Relaxed structures: Fm-3m ScAs(100) on I4/mcm Zr2Ni(101)

9 cells of ScAs(100) on 5 of Zr2Ni(101), with [01-3] along [10-1]; the film is strained by +4.5% and −4.8% in the plane and +0.3% along its normal. The learned potential PET-MAD placed the film on the substrate, for up to three pairs of terminations. DFT then relaxed up to 6 Å on each side of the interface, with the rest of the substrate held and the rest of the film rigid, and the same atoms of each slab alone.

The interface (45 As, 30 Ni, 45 Sc and 60 Zr atoms), relaxed in r2SCAN+rVV10:
180
Lattice="6.5618 5.0951 0 -13.1715 10.1902 0 0 0 38.4" pbc="T T F"
Zr -5.863 4.864 7.247
Zr -0.604 4.864 7.247
Zr 4.655 4.864 7.247
Zr -9.819 9.959 7.247
Zr -4.56 9.959 7.247
Ni -3.29 5.5 7.565
Ni 1.969 5.5 7.565
Ni -12.505 10.596 7.565
Ni -7.246 10.596 7.565
Ni -1.987 10.596 7.565
Zr -3.324 2.836 7.854
Zr 1.935 2.836 7.854
Zr -7.28 7.931 7.854
Zr -2.021 7.931 7.854
Zr -5.977 13.026 7.854
Zr -0.775 2.155 9.147
Zr -4.732 7.251 9.147
Zr 0.528 7.251 9.147
Zr -8.688 12.346 9.147
Zr -3.429 12.346 9.147
Ni -4.732 4.496 9.477
Ni 0.527 4.496 9.477
Ni 5.786 4.496 9.477
Ni -8.689 9.591 9.477
Ni -3.43 9.591 9.477
Zr -2.067 5.241 9.819
Zr 3.192 5.241 9.819
Zr -11.282 10.336 9.819
Zr -6.023 10.336 9.819
Zr -0.764 10.336 9.819
Zr -3.341 2.82 11.17
Zr 1.918 2.82 11.17
Zr -7.298 7.915 11.17
Zr -2.039 7.915 11.17
Zr -5.995 13.01 11.17
Ni -0.721 3.526 11.544
Ni 4.538 3.526 11.544
Ni -9.937 8.621 11.544
Ni -4.678 8.621 11.544
Ni 0.581 8.621 11.544
Zr -0.684 0.801 11.886
Zr -4.64 5.896 11.886
Zr 0.619 5.896 11.886
Zr -8.596 10.992 11.886
Zr -3.337 10.992 11.886
Zr 3.217 5.234 13.162
Zr -2.037 5.292 13.151
Zr -11.245 10.323 13.222
Zr -5.97 10.349 13.236
Zr -0.733 10.389 13.188
Ni -2.009 2.521 13.525
Ni -0.702 7.678 13.547
Ni -5.941 7.662 13.603
Ni -9.903 12.673 13.559
Ni -4.637 12.728 13.599
Zr 0.615 3.233 13.854
Zr 1.938 8.347 13.869
Zr -3.31 8.394 13.923
Zr -7.286 13.396 13.939
Zr -8.528 8.329 13.959
Zr 0.628 5.926 15.191
Zr -4.582 5.957 15.206
Zr -0.673 0.766 15.266
Zr -3.258 10.995 15.302
Zr -8.532 10.948 15.389
Ni 3.241 6.633 15.537
Ni -1.975 6.717 15.564
Ni -11.234 11.649 15.586
Ni -5.969 11.742 15.622
Ni -7.163 6.66 15.666
Zr -1.997 3.921 15.802
Zr 3.255 3.846 15.863
Zr -0.677 9.027 15.913
Zr -11.172 8.954 15.977
Zr -5.855 9.024 16.039
Zr 0.553 3.26 17.014
Zr 1.888 8.234 17.3
Zr -8.509 8.242 17.43
Zr -7.454 13.38 17.396
Ni -3.17 5.541 17.463
Zr -3.375 8.401 17.488
Ni 1.893 5.585 17.579
Ni -1.788 10.736 17.692
Ni 0.463 0.602 17.807
Zr -0.746 6.276 17.835
Zr 4.418 6.407 17.843
Zr -10.161 11.351 17.816
Zr -4.721 11.529 17.806
Zr -5.714 6.029 17.872
Ni -7.324 10.694 18.126
As 3.24 3.881 18.89
As -2.879 10.713 19.784
As 0.832 9.013 19.912
As -6.43 12.388 19.878
As -4.309 7.266 20.01
As -7.972 9.116 20.024
As -11.518 10.822 20.143
Sc 0.499 3.08 20.236
Sc -3.139 4.723 20.15
Sc 1.911 6.455 20.216
Sc -5.4 9.726 20.236
As -2.047 2.185 20.315
Sc 5.721 4.791 20.28
Sc -1.703 8.188 20.29
Sc -10.507 8.319 20.25
As -0.627 5.591 20.354
Sc -6.974 6.553 20.414
Sc -8.936 11.672 20.42
As 0.529 3.094 22.899
As -3.176 4.772 22.893
As 5.602 4.754 22.915
As 1.954 6.465 22.913
Sc -4.26 7.305 22.904
As -10.473 8.181 22.902
As -1.719 8.202 22.923
Sc -7.93 9.045 22.927
Sc 0.857 9.022 22.92
As -5.361 9.873 22.892
Sc -11.571 10.75 22.924
Sc -2.062 2.231 22.978
Sc -0.614 5.636 22.998
As -6.835 6.473 22.975
Sc -2.833 10.735 22.959
As -9.005 11.609 22.984
Sc -6.436 12.419 22.952
Sc 3.052 3.951 23.075
As -2.056 2.237 25.661
Sc 0.499 3.086 25.661
As 3.053 3.936 25.661
Sc -3.157 4.785 25.661
Sc 5.608 4.785 25.661
As -0.603 5.634 25.661
Sc -6.813 6.483 25.661
Sc 1.952 6.483 25.661
As -4.259 7.332 25.661
Sc -10.469 8.182 25.661
Sc -1.704 8.182 25.661
As -7.915 9.031 25.661
As 0.85 9.031 25.661
Sc -5.36 9.88 25.661
As -11.571 10.729 25.661
As -2.806 10.729 25.661
Sc -9.017 11.578 25.661
As -6.462 12.428 25.661
Sc -2.055 2.239 28.403
As 0.5 3.087 28.378
Sc 3.054 3.937 28.403
As -3.156 4.785 28.378
As 5.609 4.785 28.378
Sc -0.603 5.636 28.403
As -6.812 6.483 28.378
As 1.953 6.483 28.378
Sc -4.259 7.334 28.403
As -10.468 8.182 28.378
As -1.703 8.182 28.378
Sc -7.915 9.032 28.403
Sc 0.85 9.032 28.403
As -5.359 9.88 28.378
Sc -11.571 10.731 28.403
Sc -2.806 10.731 28.403
As -9.015 11.579 28.378
Sc -6.462 12.429 28.403
Sc 0.503 3.085 31.016
Sc -3.153 4.784 31.016
Sc 5.612 4.784 31.016
Sc -6.809 6.482 31.016
Sc 1.956 6.482 31.016
Sc -10.465 8.181 31.016
Sc -1.7 8.181 31.016
Sc -5.356 9.879 31.016
Sc -9.012 11.577 31.016
As -2.053 2.241 31.207
As 3.056 3.939 31.207
As -0.6 5.637 31.207
As -4.256 7.336 31.207
As -7.912 9.034 31.207
As 0.853 9.034 31.207
As -11.569 10.732 31.207
As -2.803 10.732 31.207
As -6.46 12.431 31.207

The strained slab of Fm-3m ScAs(100) alone (45 As and 45 Sc atoms), relaxed in r2SCAN+rVV10:
90
Lattice="6.5618 5.0951 0 -13.1715 10.1902 0 0 0 25.6" pbc="T T F"
As -2.052 2.253 7.256
As 3.057 3.952 7.256
As -0.599 5.649 7.253
As -4.256 7.348 7.255
As -7.912 9.047 7.255
As 0.854 9.045 7.255
As -11.569 10.746 7.255
As -2.802 10.745 7.255
As -6.459 12.444 7.256
Sc 0.498 3.107 7.447
Sc -3.156 4.802 7.448
Sc 5.608 4.804 7.447
Sc -6.812 6.501 7.447
Sc 1.953 6.502 7.447
Sc -10.47 8.201 7.448
Sc -1.704 8.199 7.447
Sc -5.36 9.899 7.447
Sc -9.015 11.597 7.447
Sc -2.053 2.252 10.058
As 0.501 3.102 10.085
Sc 3.057 3.95 10.056
As -3.155 4.801 10.085
As 5.609 4.801 10.084
Sc -0.599 5.649 10.058
As -6.812 6.499 10.085
As 1.954 6.498 10.085
Sc -4.257 7.347 10.057
As -10.468 8.198 10.085
As -1.702 8.196 10.084
Sc -7.912 9.046 10.056
Sc 0.853 9.045 10.057
As -5.359 9.896 10.085
Sc -11.568 10.744 10.057
Sc -2.803 10.743 10.056
As -9.015 11.594 10.085
Sc -6.459 12.443 10.057
As -2.051 2.251 12.801
Sc 0.503 3.1 12.801
As 3.058 3.949 12.801
Sc -3.153 4.798 12.801
Sc 5.612 4.798 12.801
As -0.599 5.647 12.801
Sc -6.809 6.497 12.801
Sc 1.956 6.497 12.801
As -4.255 7.346 12.801
Sc -10.465 8.195 12.801
Sc -1.7 8.195 12.801
As -7.911 9.044 12.801
As 0.854 9.044 12.801
Sc -5.356 9.893 12.801
As -11.567 10.743 12.801
As -2.802 10.743 12.801
Sc -9.012 11.592 12.801
As -6.458 12.441 12.801
Sc -2.051 2.252 15.543
As 0.504 3.1 15.518
Sc 3.058 3.951 15.543
As -3.152 4.798 15.518
As 5.613 4.798 15.518
Sc -0.598 5.649 15.543
As -6.808 6.497 15.518
As 1.957 6.497 15.518
Sc -4.255 7.347 15.543
As -10.464 8.195 15.518
As -1.699 8.195 15.518
Sc -7.911 9.046 15.543
Sc 0.854 9.046 15.543
As -5.355 9.894 15.518
Sc -11.567 10.744 15.543
Sc -2.802 10.744 15.543
As -9.011 11.592 15.518
Sc -6.458 12.443 15.543
Sc 0.507 3.099 18.156
Sc -3.149 4.797 18.156
Sc 5.616 4.797 18.156
Sc -6.805 6.496 18.156
Sc 1.96 6.496 18.156
Sc -10.461 8.194 18.156
Sc -1.696 8.194 18.156
Sc -5.352 9.892 18.156
Sc -9.008 11.591 18.156
As -2.049 2.254 18.348
As 3.06 3.952 18.348
As -0.596 5.651 18.348
As -4.252 7.349 18.348
As -7.908 9.047 18.348
As 0.857 9.047 18.348
As -11.564 10.746 18.348
As -2.799 10.746 18.348
As -6.455 12.444 18.348
